Relaxed surfaces of Mg3Nb4O12F2 (C2/c)

Miller indices refer to the conventional cell with roughly a = 33.2 Å, b = 5.7 Å, c = 5.0 Å, beta = 94.2°. A slab's termination, or an adsorbate's site, needn't be the most stable one. Unless it was free, the lattice is the bulk crystal's, which may come from another functional.

A (010) slab (16 F, 24 Mg, 32 Nb and 96 O atoms), relaxed in r2SCAN:
168
Lattice="5.0617 0 0 -2.3611 33.1785 0 0 0 25.053" pbc="T T F"
O 3.947 5.883 7.344
O 1.284 27.295 7.344
O 0.21 1.167 7.358
F 1.77 8.096 7.356
O 0.457 10.723 7.414
O 1.616 15.428 7.393
O 3.615 17.75 7.393
O -0.287 22.456 7.414
F -1.6 25.083 7.356
O -0.041 32.012 7.358
O 2.091 3.529 7.504
O 3.508 13.044 7.507
O 1.723 20.134 7.507
O -1.921 29.65 7.504
Mg 0.368 6.995 7.938
Mg 0.085 16.589 7.948
Mg -0.198 26.183 7.938
Mg 3.796 0 7.981
Nb 1.088 2.211 8.499
Nb 3.09 4.842 8.502
Nb -0.442 11.793 8.465
Nb 2.52 14.377 8.511
Nb 2.712 18.801 8.511
Nb 0.611 21.385 8.465
Nb 2.142 28.337 8.502
Nb -0.918 30.968 8.499
Mg 1.635 9.457 8.686
Mg -1.465 23.722 8.686
O 2.739 1.317 9.011
O 4.629 3.53 8.991
O 1.449 5.74 9.015
O 1.024 13.087 9.037
O -0.893 15.266 9.026
O 1.063 17.913 9.026
O -0.854 20.091 9.037
O -1.279 27.439 9.015
O 0.603 29.648 8.991
O 2.493 31.862 9.011
F -0.061 8.419 9.135
F 0.23 24.76 9.135
O 3.147 10.731 9.172
O 2.085 22.447 9.172
O 0.64 10.744 10.101
O -0.47 22.434 10.101
O 0.217 1.292 10.181
O 2.099 3.53 10.201
O 3.991 5.773 10.171
F 2.54 8.377 10.245
O 3.554 13.078 10.217
O 1.651 15.298 10.211
O 3.58 17.881 10.211
O 1.677 20.1 10.217
F 2.692 24.802 10.245
O 1.241 27.405 10.171
O -1.93 29.649 10.201
O -0.047 31.887 10.181
Mg 4.197 9.482 10.641
Mg 1.035 23.696 10.641
Nb 3.652 2.214 10.666
Nb 0.546 4.854 10.657
Nb 0.036 14.382 10.697
Nb 0.133 18.797 10.697
Nb -0.377 28.325 10.657
Nb 1.579 30.965 10.666
Nb 2.119 11.771 10.824
Nb 3.113 21.407 10.824
Mg 1.265 0 11.542
Mg 2.989 7.026 11.615
Mg 2.616 16.589 11.559
Mg 2.242 26.152 11.615
O 4.63 3.534 11.653
O 0.98 13.049 11.719
O -0.81 20.129 11.719
O 0.601 29.644 11.653
O 2.912 1.12 11.886
O 1.316 5.941 11.87
F -0.458 8.11 11.937
O 3.044 10.685 11.859
O -0.765 15.474 11.882
O 0.935 17.704 11.882
O 2.188 22.493 11.859
F 0.628 25.068 11.937
O -1.146 27.238 11.87
O 2.32 32.058 11.886
F 2.073 8.11 13.116
F 3.158 25.068 13.116
O 0.381 1.12 13.168
O 3.847 5.941 13.183
O 0.513 10.685 13.194
O 1.766 15.474 13.171
O 3.466 17.704 13.171
O -0.343 22.493 13.194
O 1.385 27.238 13.183
O -0.211 32.058 13.168
O 3.51 13.049 13.334
O 1.721 20.129 13.334
O 2.099 3.534 13.4
Mg 0.458 7.026 13.438
Mg -0.288 26.152 13.438
O -1.93 29.644 13.4
Mg 3.796 0 13.511
Mg 0.085 16.589 13.494
Nb -0.412 11.771 14.229
Nb 0.582 21.407 14.229
Nb 1.121 2.214 14.387
Nb 3.077 4.854 14.396
Mg 1.666 9.482 14.412
Nb 2.567 14.382 14.356
Nb 2.664 18.797 14.356
Mg -1.496 23.696 14.412
Nb 2.154 28.325 14.396
Nb -0.951 30.965 14.387
F 0.009 8.377 14.808
O 1.023 13.078 14.836
O -0.88 15.298 14.842
O 1.05 17.881 14.842
O -0.854 20.1 14.836
F 0.161 24.802 14.808
O 2.747 1.292 14.872
O 4.63 3.53 14.852
O 1.46 5.773 14.882
O -1.29 27.405 14.882
O 0.601 29.649 14.852
O 2.484 31.887 14.872
O 3.171 10.744 14.952
O 2.061 22.434 14.952
F 2.47 8.419 15.918
O 0.616 10.731 15.881
O -0.446 22.447 15.881
F 2.761 24.76 15.918
O 0.208 1.317 16.042
O 3.98 5.74 16.038
O 3.555 13.087 16.016
O 1.637 15.266 16.027
O 3.594 17.913 16.027
O 1.677 20.091 16.016
O 1.251 27.439 16.038
O -0.038 31.862 16.042
O 2.098 3.53 16.062
O -1.928 29.648 16.062
Mg 4.166 9.457 16.367
Mg 1.066 23.722 16.367
Nb -0.011 14.377 16.542
Nb 0.181 18.801 16.542
Nb 3.619 2.211 16.554
Nb 0.559 4.842 16.551
Nb 2.089 11.793 16.588
Nb 3.142 21.385 16.588
Nb -0.389 28.337 16.551
Nb 1.613 30.968 16.554
Mg 1.265 0 17.072
Mg 2.899 6.995 17.115
Mg 2.616 16.589 17.105
Mg 2.333 26.183 17.115
O 4.622 3.529 17.549
O 0.977 13.044 17.546
O -0.807 20.134 17.546
O 0.61 29.65 17.549
O 2.988 10.723 17.639
O 2.244 22.456 17.639
O 2.741 1.167 17.695
O 1.416 5.883 17.709
F 4.301 8.096 17.697
O -0.915 15.428 17.66
O 1.085 17.75 17.66
F 0.931 25.083 17.697
O -1.247 27.295 17.709
O 2.49 32.012 17.695

A (110) slab (8 F, 12 Mg, 16 Nb and 48 O atoms), relaxed in r2SCAN:
84
Lattice="5.0617 0 0 -1.1805 16.8329 0 0 0 26.7536" pbc="T T F"
O 0.656 5.145 6.744
O 3.057 3.568 7.766
Nb 1.602 4.781 8.128
O 4.819 1.235 8.212
O 0.727 11.668 8.544
F 0.379 8.391 8.563
O 1.599 15.85 8.597
Mg 3.829 7.537 8.698
O 2.268 6.403 8.763
O 3.361 13.508 8.95
Mg 1.267 0.227 8.997
Nb 3.94 2.507 9.089
O 0.43 3.799 9.334
Nb -0.238 12.49 9.7
O 2.277 1.745 9.764
F 2.86 8.798 9.75
Nb 2.48 14.945 9.847
Mg 1.28 7.615 10.137
O -0.392 6.489 10.209
O -0.919 15.887 10.235
O 0.928 13.818 10.512
O 2.954 4.08 10.629
O 4.792 1.91 10.939
O 4.177 11.219 10.888
Mg 2.583 10.116 11.102
Nb 1.329 2.907 11.226
F 0.92 9.137 11.367
O 1.624 16.119 11.398
Nb 3.837 5.557 11.534
O 2.232 6.536 11.793
O 3.455 13.972 11.834
Nb 0.028 15.269 11.998
O 0.455 4.438 12.082
O 1.718 11.556 12.214
Mg 3.797 0.812 12.439
O 2.119 1.982 12.555
F 3.463 9.312 12.615
Mg 0.009 10.526 12.572
O -0.768 16.578 12.945
O -0.293 6.728 13.012
Nb 2.566 12.867 13.164
O 0.899 14.103 13.318
O 2.982 4.666 13.436
Nb 1.315 5.902 13.59
O 4.174 12.041 13.741
O 4.65 2.19 13.809
F 0.418 9.456 14.139
Mg 3.872 8.242 14.182
O 1.762 16.787 14.198
Mg 1.264 1.124 14.314
O 2.163 7.213 14.54
O 3.426 14.33 14.672
Nb 3.854 3.499 14.755
O 0.426 4.796 14.92
O 1.649 12.232 14.96
Nb 0.044 13.211 15.219
O 2.258 2.649 15.356
F 2.961 9.631 15.386
Nb 2.553 15.861 15.527
Mg 1.298 8.652 15.651
O 0.27 0.025 15.815
O -0.296 7.549 15.865
O 0.928 14.688 16.124
O 2.954 4.951 16.242
O 4.8 2.882 16.518
O -0.788 12.279 16.545
Mg 2.602 11.153 16.617
Nb 1.401 3.823 16.906
O 2.785 0.19 16.99
F 1.021 9.971 17.003
Nb 4.119 6.278 17.054
O 3.451 14.969 17.419
Nb -0.059 16.261 17.664
Mg 3.794 1.708 17.756
O 0.52 5.261 17.804
O 1.613 12.365 17.991
Mg 0.052 11.231 18.056
O 2.282 2.918 18.157
O 3.154 7.1 18.209
F 3.502 10.378 18.191
O 0.243 0.701 18.541
Nb 2.279 13.987 18.626
O 0.824 15.2 18.988
O 3.225 13.623 20.009

A (100) slab (4 F, 6 Mg, 8 Nb and 24 O atoms), relaxed in r2SCAN:
42
Lattice="5.0617 0 0 0 5.7076 0 0 0 31.1228" pbc="T T F"
F 0.349 2.275 7.486
F 2.88 3.433 7.486
Mg 3.846 2.116 8.499
Mg 1.315 3.591 8.499
O 2.138 2.118 9.636
O 4.669 3.59 9.636
O 4.689 0.637 9.812
O 2.158 5.071 9.812
Nb 1.247 1.01 10.744
Nb 3.778 4.698 10.744
O 2.948 0.699 11.94
O 0.417 5.009 11.94
O 0.414 2.137 12.1
O 2.945 3.571 12.1
Nb 3.807 1.811 13.296
Nb 1.276 3.897 13.296
O 2.176 2.249 14.203
O 4.707 3.459 14.203
O 4.604 0.665 14.439
O 2.073 5.042 14.439
Mg 1.265 0.939 15.561
Mg 3.796 4.769 15.561
O 2.988 0.665 16.684
O 0.458 5.042 16.684
O 0.354 2.249 16.92
O 2.885 3.459 16.92
Nb 3.786 1.811 17.826
Nb 1.255 3.897 17.826
O 2.116 2.137 19.023
O 4.647 3.571 19.023
O 4.644 0.699 19.183
O 2.113 5.009 19.183
Nb 1.284 1.01 20.379
Nb 3.814 4.698 20.379
O 2.903 0.637 21.311
O 0.372 5.071 21.311
O 0.393 2.118 21.487
O 2.924 3.59 21.487
Mg 3.746 2.116 22.624
Mg 1.215 3.591 22.624
F 2.181 2.275 23.637
F 4.712 3.433 23.637

A (710) slab (12 F, 18 Mg, 24 Nb and 72 O atoms), relaxed in r2SCAN:
126
Lattice="5.0617 0 0 -1.1805 25.9668 0 0 0 24.9982" pbc="T T F"
O 0.065 1.498 6.358
O 0.172 13.075 6.651
O 0.634 6.917 6.976
O -0.326 10.149 6.97
O 3.463 21.378 7.003
O -0.683 24.59 6.954
F -0.487 18.058 7.247
Nb 0.028 0.335 7.605
Mg 3.629 19.626 7.731
Nb -0.13 8.36 7.779
Nb 0.165 11.793 7.777
Nb -0.897 22.836 7.841
Mg 0.591 5.312 7.997
O 1.862 3.842 8.115
O 3.288 0.076 8.195
O 3.342 7.709 8.251
O 1.951 11.433 8.357
O 3.423 15.11 8.414
Mg -0.364 16.62 8.394
O 0.7 22.277 8.375
F 2.176 18.642 8.47
O 0.953 1.028 9.215
O 4.213 4.902 9.346
O 0.809 8.658 9.353
O 4.287 12.312 9.432
O 3.221 23.24 9.391
F -0.831 19.752 9.621
Nb 2.608 3.874 9.723
O 1.05 16.091 9.667
Nb 2.591 0.066 9.984
O 3.512 2.218 10.03
O 1.566 5.819 9.966
Mg 2.505 7.751 10.006
Nb 2.652 15.094 10.006
Nb 2.646 11.312 10.142
Mg 1.512 22.523 10.151
O 0.632 24.435 10.22
O 3.405 9.686 10.255
O 1.739 13.417 10.31
O 3.678 16.976 10.304
Mg 2.604 18.831 10.337
F 1.757 20.605 10.456
O 0.946 3.432 10.854
O 3.079 25.829 10.919
O 4.274 7.152 11.049
Nb 0.031 5.561 11.113
O 0.983 11.042 11.089
Nb 0.089 1.686 11.218
Mg 0.068 9.122 11.202
O 4.316 14.609 11.16
Mg 3.975 23.862 11.175
O 0.903 18.289 11.323
F -0.159 22.097 11.261
Mg 0.065 20.194 11.407
Nb 0.107 12.87 11.476
Nb 0.141 16.677 11.491
O 1.732 0.865 11.688
O 3.431 4.542 11.786
O 1.766 8.156 11.925
O 3.526 11.986 11.899
F 2.335 22.99 11.911
O 1.81 15.702 12.123
O 3.437 19.288 12.181
O 4.325 1.909 12.817
O 0.89 5.495 12.875
O 4.236 9.211 13.099
O 0.935 13.04 13.073
F -0.815 24.173 13.088
O -0.731 16.655 13.212
O 0.969 20.331 13.31
Nb 2.56 4.52 13.507
Nb 2.594 8.327 13.522
Mg 2.635 1.002 13.591
O 1.797 2.907 13.675
F 1.679 25.066 13.737
O 3.446 6.587 13.838
Mg 2.633 12.075 13.797
Nb 2.612 19.51 13.78
Mg 2.607 23.301 13.824
O 1.718 10.154 13.909
O 3.488 14.044 13.949
Nb 2.669 15.635 13.885
O 1.754 17.764 14.144
O 3.502 21.334 14.079
F 0.944 0.591 14.543
Mg 0.097 2.366 14.661
O 4.084 4.22 14.694
O 0.961 7.779 14.688
O 4.357 11.51 14.743
O 0.888 22.729 14.778
Mg 0.009 24.64 14.847
Nb 0.055 9.885 14.856
Nb 0.048 6.102 14.992
Mg 0.195 13.445 14.992
O 1.135 15.378 15.032
O -0.811 18.978 14.968
Nb 0.11 21.131 15.014
O 1.651 5.105 15.331
Nb 0.092 17.322 15.276
F 3.532 1.444 15.377
O 3.475 8.884 15.566
O 1.891 12.538 15.645
O 3.361 23.923 15.608
O 3.549 16.294 15.652
O 1.748 20.168 15.783
F 0.525 2.555 16.528
Mg 3.064 4.576 16.604
O 4.339 6.087 16.584
O 0.75 9.763 16.641
O 0.82 24.886 16.623
O 4.42 13.487 16.747
O -0.587 21.12 16.803
O 0.839 17.354 16.883
Mg 2.11 15.884 17.001
Nb 2.535 9.403 17.221
Nb 2.83 12.836 17.219
Nb 2.417 24.327 17.157
Mg 4.133 1.57 17.267
Nb 2.672 20.861 17.393
F 3.187 3.139 17.751
O 3.026 11.048 18.028
O 2.067 14.28 18.022
O 2.203 22.573 18.044
O 3.118 25.785 17.995
O 2.529 8.122 18.348
O 2.636 19.698 18.641
